Relaxed surfaces of GaB4As5 (I-4m2)

Miller indices refer to the conventional cell with roughly a = 3.5 Å, c = 25.1 Å. A slab's termination, or an adsorbate's site, needn't be the most stable one. Unless it was free, the lattice is the bulk crystal's, which may come from another functional.

A (001) slab (10 As, 8 B and 2 Ga atoms), relaxed in r2SCAN+rVV10:
20
Lattice="4.9165 0 0 0 4.9165 0 0 0 26.5023" pbc="T T F"
Ga 0 0 6.59
As 1.468 1.466 8.53
As 3.449 3.451 8.53
B 2.458 0 9.71
B 0 2.458 9.703
As 3.734 1.19 10.9
As 1.183 3.727 10.9
B 2.458 2.458 12.038
B 0 0 12.112
As 1.244 1.229 13.251
As 3.672 3.687 13.251
B 0 2.458 14.391
B 2.458 0 14.464
As 3.734 1.268 15.602
As 1.183 3.648 15.602
B 0 0 16.799
B 2.458 2.458 16.792
As 1.468 0.993 17.973
As 3.449 3.924 17.973
Ga 0 2.458 19.912

A (1 1 10) slab (30 As, 24 B and 6 Ga atoms), relaxed in r2SCAN+rVV10:
60
Lattice="4.9165 0 0 0 17.5751 0 0 0 23.184" pbc="T T F"
As 1.444 0.039 6.553
As 0.896 4.321 7.064
As 1.296 14.21 7.063
Ga 2.147 2.254 7.214
As 1.228 10.859 7.246
As 1.186 7.533 7.267
B 2.327 15.965 7.448
B 2.149 5.807 7.726
B 2.276 12.547 7.701
B 2.224 9.192 7.811
Ga 0.164 0.487 8.625
As 3.904 15.98 8.654
B 0.103 14.228 8.872
As 3.699 2.427 9.008
B 0.008 4.096 9.009
As 3.805 12.544 8.994
As 3.691 5.77 9.053
B 4.916 7.457 9.058
As 3.762 9.165 9.082
B 0.061 10.844 9.051
As 1.344 14.253 10.545
Ga 2.574 16.271 10.638
As 1.257 4.051 10.708
As 1.239 7.448 10.748
As 1.285 10.85 10.736
B 2.526 12.547 10.712
As 1.28 0.672 10.755
B 2.516 2.347 10.75
B 2.457 5.755 10.758
B 2.481 9.148 10.778
As 3.743 2.334 12.448
B 0.023 4.037 12.406
As 3.697 5.736 12.436
B 4.915 7.429 12.426
B 0.058 10.838 12.434
As 3.738 12.512 12.429
B 0.067 0.637 12.472
As 3.716 9.133 12.476
Ga 0.116 14.489 12.546
As 3.802 16.506 12.639
B 2.519 2.34 14.133
As 1.304 4.02 14.102
B 2.457 5.728 14.126
As 1.233 7.415 14.131
As 1.347 0.64 14.19
B 2.466 9.088 14.175
As 1.241 10.757 14.177
B 2.561 16.531 14.312
As 1.446 14.779 14.53
Ga 2.622 12.698 14.559
B 4.682 3.993 15.373
B 4.734 0.637 15.483
B 4.607 7.377 15.459
B 4.785 14.794 15.736
As 3.686 2.326 15.938
As 3.644 5.652 15.917
Ga 4.605 10.93 15.97
As 3.355 8.863 16.121
As 3.755 16.549 16.121
As 3.902 13.145 16.631

A (100) slab (30 As, 24 B and 6 Ga atoms), relaxed in r2SCAN+rVV10:
60
Lattice="3.4765 0 0 0 25.1246 0 0 0 22.6312" pbc="T T F"
As 1.738 10.83 6.573
As 1.738 1.894 6.727
As 1.738 21.052 6.772
As 1.738 16.426 6.891
As 1.738 6.45 6.988
Ga 0 0.367 7.119
B 0 10.066 7.397
B 0 20.104 7.353
B 0 5.462 7.499
B 0 15.455 7.453
As 0 23.477 8.374
Ga 1.738 12.302 8.52
B 1.738 22.314 8.503
B 1.738 2.747 8.678
B 1.738 17.511 8.742
As 0 18.669 8.734
As 0 3.921 8.774
As 0 13.953 8.772
B 1.738 7.503 8.851
As 0 8.668 8.88
As 1.738 1.509 10.335
As 1.738 21.187 10.293
Ga 0 25.038 10.266
B 0 19.998 10.36
B 0 5.076 10.535
As 1.738 6.271 10.536
As 1.738 10.966 10.535
B 0 15.149 10.518
As 1.738 16.349 10.457
B 0 9.807 10.626
B 1.738 22.369 12.005
B 1.738 2.587 12.113
B 1.738 17.638 12.096
As 0 18.834 12.095
As 0 23.528 12.097
As 0 3.786 12.174
B 1.738 7.436 12.271
As 0 8.625 12.338
As 0 14.071 12.296
Ga 1.738 12.476 12.365
B 0 20.065 13.78
As 1.738 21.23 13.751
As 1.738 1.39 13.859
B 0 4.949 13.889
As 1.738 6.107 13.897
As 1.738 16.483 13.857
B 0 15.31 13.953
B 0 9.752 14.128
Ga 0 24.864 14.112
As 1.738 10.914 14.258
B 1.738 18.024 15.132
B 1.738 2.892 15.179
B 1.738 22.628 15.234
B 1.738 7.541 15.278
Ga 1.738 12.929 15.512
As 0 19.012 15.643
As 0 3.864 15.74
As 0 8.49 15.859
As 0 14.456 15.904
As 0 23.393 16.059

A (101) slab (15 As, 12 B and 3 Ga atoms), relaxed in r2SCAN+rVV10 with the first 10 atoms held:
30
Lattice="3.4765 0 0 -1.7382 12.682 0 0 0 23.6774" pbc="T T F"
B 1.738 2.006 10.414
As 0 3.175 10.576
B 1.738 6.673 11.06
As 0 7.839 11.221
Ga 1.738 11.729 11.759
As 1.738 0.616 11.976
B 0 4.103 12.459
As 1.738 5.269 12.62
B 0 8.77 13.105
As 1.738 9.922 13.264
As 0.002 3.709 7.113
B 1.74 2.656 7.542
Ga 1.742 11.777 7.48
As 0 8.377 7.71
B 1.738 7.348 8.088
As 1.741 0.973 8.569
B 0 4.57 9.052
As 1.738 5.705 9.222
B -0.001 9.275 9.693
As 1.737 10.458 9.685
B 1.738 1.432 13.874
As 0 2.631 13.972
B 1.739 6.23 14.478
As 0.001 7.38 14.651
Ga 1.739 11.239 15.342
B 0 3.956 15.464
As 1.738 0.276 15.618
As 1.738 4.857 16.115
B 0.001 8.644 16.241
As 1.74 9.405 17.043

A (101) slab (15 As, 12 B and 3 Ga atoms), relaxed in r2SCAN+rVV10 with the first 10 atoms held:
30
Lattice="3.4765 0 0 -1.7382 12.682 0 0 0 23.6774" pbc="T T F"
B 1.738 2.006 10.414
As 0 3.175 10.576
B 1.738 6.673 11.06
As 0 7.839 11.221
Ga 1.738 11.729 11.759
As 1.738 0.616 11.976
B 0 4.103 12.459
As 1.738 5.269 12.62
B 0 8.77 13.105
As 1.738 9.922 13.264
As -0.001 3.724 7.102
B 1.737 2.667 7.526
Ga 1.738 11.908 7.645
As 0 8.374 7.705
B 1.738 7.344 8.091
As 1.738 0.978 8.563
B 0 4.569 9.054
As 1.738 5.702 9.223
B 0 9.27 9.68
As 1.738 10.447 9.696
B 1.738 1.436 13.873
As 0 2.633 13.978
B 1.738 6.23 14.477
As 0 7.378 14.651
Ga 1.738 11.199 15.357
B 0 3.96 15.47
As 1.738 0.295 15.626
As 1.738 4.861 16.121
B 0 8.634 16.247
As 1.739 9.386 17.066
